Relaxed structures: LiGaPb2O6

In LiGaPb2O6, one Pb atom in 6 was replaced by V, In or Sb. All runs used one cell of 30 atoms, in which the atoms and the lattice relaxed.

LiGaPb2O6 (P-31m), relaxed in PBEsol (VASP):
{"group": "P-31m", "cell": {"a": 5.39, "c": 4.709}, "sites": [["Ga", "1a", 0, 0, 0], ["Li", "1b", 0, 0, 0.5], ["O", "6k", 0, 0.3063, 0.7474], ["Pb", "2d", "1/3", "2/3", 0.5]]}

V substituting for Pb in LiGaPb2O6 (P-31m), 1 in 6, relaxed in PBEsol (VASP):
30
Lattice="5.3441 0.0003 4.7635 -2.6724 4.629 4.7643 -2.6729 -4.6291 4.7641" pbc="T T T"
Li 0.009 0.09 2.288
O 1.712 -0.142 3.35
O -0.878 -1.276 3.588
O -0.636 1.487 3.673
Ga 0.289 -0.036 4.631
O 0.733 -1.452 5.943
O 3.718 0.086 5.942
O 0.978 1.266 5.917
O -2.066 3.147 5.918
O -1.852 -2.86 6.237
O -1.946 -0.176 6.233
Pb -0.001 3.085 6.475
Pb 2.67 -1.545 6.895
V -2.674 -1.543 6.979
Li -0.084 -0.037 7.052
Pb 0.021 -2.986 7.569
Pb -2.774 1.509 7.569
Pb 2.748 1.47 7.567
O -0.737 1.552 8.113
O 1.693 3.213 8.112
O 2.006 -3.236 8.353
O -0.975 -1.295 8.435
O -3.737 -0.2 8.435
O 1.539 -0.123 8.351
Ga -0.117 0.268 9.395
Ga 2.494 4.391 9.394
O -1.588 0.213 10.682
O 0.887 1.36 10.707
O 1.121 -1.599 10.998
Li 0.074 -0.057 11.815

In substituting for Pb in LiGaPb2O6 (P-31m), 1 in 6, relaxed in PBEsol (VASP):
{"group": "R32", "cell": {"a": 9.33, "c": 14.047}, "sites": [["Ga", "9e", 0, 0.6624, 0.5], ["In", "3a", 0, 0, 0], ["Li", "9d", 0, 0.6654, 0], ["O", "18f", 0.0984, 0.8691, 0.918], ["O", "18f", 0.1015, 0.5647, 0.25], ["O", "18f", 0.1024, 0.5626, 0.918], ["Pb", "6c", 0, 0, 0.3347], ["Pb", "9d", 0, 0.3291, 0]]}

Sb substituting for Pb in LiGaPb2O6 (P-31m), 1 in 6, relaxed in PBEsol (VASP):
{"group": "R32", "cell": {"a": 9.226, "c": 15.053}, "sites": [["Ga", "9e", 0, 0.7688, 0.5], ["Li", "9d", 0, 0.6756, 0], ["O", "18f", 0.0747, 0.5617, 0.9056], ["O", "18f", 0.0972, 0.2013, 0.9211], ["O", "18f", 0.0987, 0.8842, 0.6017], ["Pb", "6c", 0, 0, 0.1976], ["Pb", "9d", 0, 0.349, 0], ["Sb", "3a", 0, 0, 0]]}
